Relaxed structures: P63/mmc NiAs(10-10) on R-3c Ga2O3(01-12)

3 cells of NiAs(10-10) on 2 of Ga2O3(01-12), with [0001] along [2-1-10]; the film is strained by −0.3% and −1.3% in the plane and +0.9% along its normal. The learned potential PET-MAD placed the film on the substrate, for up to three pairs of terminations. DFT then relaxed up to 6 Å on each side of the interface, with the rest of the substrate held and the rest of the film rigid, and the same atoms of each slab alone.

The interface (24 As, 40 Ga, 24 Ni and 60 O atoms), relaxed in r2SCAN+rVV10:
148
Lattice="4.9855 0 0 0 10.6395 0 0 0 43.2" pbc="T T F"
O 1.763 0.865 6.717
O 0.734 3.525 6.718
O 1.763 6.185 6.717
O 0.734 8.844 6.718
Ga 2.32 2.64 7.142
Ga 0.178 5.299 7.142
Ga 2.32 7.96 7.142
Ga 0.178 10.618 7.142
O 4.029 1.434 7.706
O 3.454 4.095 7.706
O 4.029 6.754 7.706
O 3.454 9.415 7.706
Ga 2.539 0.275 8.518
Ga 4.943 2.933 8.518
Ga 2.539 5.594 8.518
Ga 4.943 8.253 8.518
O 1.713 2.186 8.95
O 0.785 4.846 8.948
O 1.713 7.506 8.95
O 0.785 10.166 8.948
O 3.261 0.429 10.303
O 4.22 3.087 10.302
O 3.261 5.749 10.303
O 4.22 8.406 10.302
Ga 2.491 2.326 10.674
Ga 0.003 4.985 10.672
Ga 2.491 7.646 10.674
Ga 0.003 10.305 10.672
O 0.98 1.133 11.431
O 1.513 3.793 11.431
O 0.98 6.453 11.431
O 1.513 9.113 11.431
Ga 0 2.605 12.195
Ga 2.493 5.265 12.195
Ga 0 7.925 12.195
Ga 2.493 10.585 12.195
O 3.249 1.842 12.533
O 4.229 4.502 12.533
O 3.249 7.162 12.533
O 4.229 9.821 12.533
O 1.736 0.101 13.96
O 0.756 2.76 13.96
O 1.736 5.42 13.96
O 0.756 8.08 13.96
Ga 2.493 1.997 14.298
Ga 0 4.657 14.298
Ga 2.493 7.317 14.298
Ga 0 9.977 14.298
O 4.005 0.809 15.062
O 3.473 3.469 15.062
O 4.005 6.129 15.062
O 3.473 8.789 15.062
Ga 0 2.281 15.826
Ga 2.493 4.941 15.826
Ga 0 7.601 15.826
Ga 2.493 10.261 15.826
O 1.736 1.518 16.164
O 0.756 4.178 16.164
O 1.736 6.838 16.164
O 0.756 9.498 16.164
O 4.229 2.437 17.591
O 3.249 5.097 17.591
O 4.229 7.756 17.591
O 3.249 10.416 17.591
Ga 2.493 1.674 17.929
Ga 0 4.333 17.929
Ga 2.493 6.993 17.929
Ga 0 9.653 17.929
O 0.979 0.486 18.679
O 1.51 3.139 18.681
O 0.981 5.798 18.669
O 1.513 8.467 18.666
Ga 2.493 4.599 19.441
Ga 4.981 7.266 19.418
Ga 2.487 9.935 19.44
Ga 4.985 1.949 19.454
O 3.251 1.195 19.813
O 4.226 3.847 19.812
O 3.253 6.504 19.785
O 4.22 9.178 19.79
O 0.777 7.418 21.13
O 0.762 2.081 21.201
O 1.716 4.75 21.176
O 1.72 10.075 21.178
Ga 2.505 6.654 21.547
Ga 2.518 1.346 21.598
Ga 4.954 3.989 21.597
Ga 4.95 9.357 21.555
O 4.01 5.509 22.346
O 3.451 8.139 22.308
O 4.004 0.17 22.371
O 3.448 2.846 22.386
Ga 0.115 6.99 22.913
Ga 2.353 4.325 23.024
Ga 2.357 9.606 23.012
Ga 0.123 1.644 23.057
O 1.752 0.761 23.424
O 0.741 3.454 23.411
O 1.711 6.143 23.37
O 0.7 8.767 23.357
As 3.518 4.962 25.342
As 3.518 8.678 25.313
As 3.87 1.509 25.36
Ni 2.435 6.83 26.317
Ni 4.848 6.805 26.28
Ni 2.376 10.605 26.321
Ni 2.406 3.053 26.362
Ni 4.832 3.426 26.475
Ni 4.796 10.231 26.481
As 1.259 5.056 27.193
As 1.232 8.597 27.172
As 0.908 1.504 27.257
As 3.728 6.833 28.342
As 3.522 3.294 28.401
As 3.469 10.366 28.39
Ni 2.299 1.523 29.39
Ni 4.794 1.496 29.402
Ni 4.854 5.005 29.376
Ni 2.357 5.14 29.369
Ni 2.346 8.515 29.366
Ni 4.846 8.675 29.36
As 1.082 3.285 30.425
As 1.082 6.831 30.425
As 1.082 10.378 30.425
As 3.574 1.512 31.444
As 3.574 5.058 31.444
As 3.574 8.605 31.444
Ni 2.334 3.287 32.493
Ni 4.815 3.284 32.492
Ni 2.334 6.833 32.493
Ni 4.815 6.83 32.492
Ni 2.334 10.38 32.493
Ni 4.815 10.377 32.492
As 1.081 1.511 33.484
As 1.081 5.058 33.484
As 1.081 8.604 33.484
As 3.573 3.284 34.648
As 3.573 6.83 34.648
As 3.573 10.377 34.648
Ni 2.287 1.514 35.478
Ni 4.858 1.509 35.478
Ni 2.287 5.06 35.478
Ni 4.858 5.055 35.478
Ni 2.287 8.607 35.478
Ni 4.858 8.602 35.478
As 1.08 3.285 36.556
As 1.08 6.831 36.556
As 1.08 10.378 36.556

The strained slab of P63/mmc NiAs(10-10) alone (24 As and 24 Ni atoms), relaxed in r2SCAN+rVV10:
48
Lattice="4.9855 0 0 0 10.6395 0 0 0 25.6" pbc="T T F"
As 3.815 1.51 7.151
As 3.409 5.02 7.173
As 3.449 8.627 7.181
Ni 2.354 3.066 8.234
Ni 4.813 6.79 8.234
Ni 2.349 10.58 8.232
Ni 4.764 3.429 8.259
Ni 2.391 6.839 8.27
Ni 4.76 10.244 8.262
As 0.867 1.51 9.101
As 1.197 5.031 9.079
As 1.159 8.613 9.073
As 3.523 3.283 10.251
As 3.678 6.826 10.251
As 3.505 10.366 10.251
Ni 2.29 1.511 11.253
Ni 4.789 1.499 11.276
Ni 4.83 5.007 11.263
Ni 2.328 5.099 11.254
Ni 2.323 8.547 11.251
Ni 4.826 8.647 11.261
As 1.071 3.279 12.302
As 1.071 6.825 12.302
As 1.071 10.372 12.302
As 3.563 1.505 13.32
As 3.563 5.052 13.32
As 3.563 8.598 13.32
Ni 2.322 3.28 14.37
Ni 4.803 3.277 14.369
Ni 2.322 6.827 14.37
Ni 4.803 6.824 14.369
Ni 2.322 10.373 14.37
Ni 4.803 10.37 14.369
As 1.07 1.505 15.361
As 1.07 5.052 15.361
As 1.07 8.598 15.361
As 3.561 3.278 16.525
As 3.561 6.824 16.525
As 3.561 10.371 16.525
Ni 2.276 1.508 17.355
Ni 4.846 1.502 17.355
Ni 4.846 5.049 17.355
Ni 2.276 5.054 17.355
Ni 2.276 8.601 17.355
Ni 4.846 8.595 17.355
As 1.069 3.279 18.433
As 1.069 6.825 18.433
As 1.069 10.372 18.433
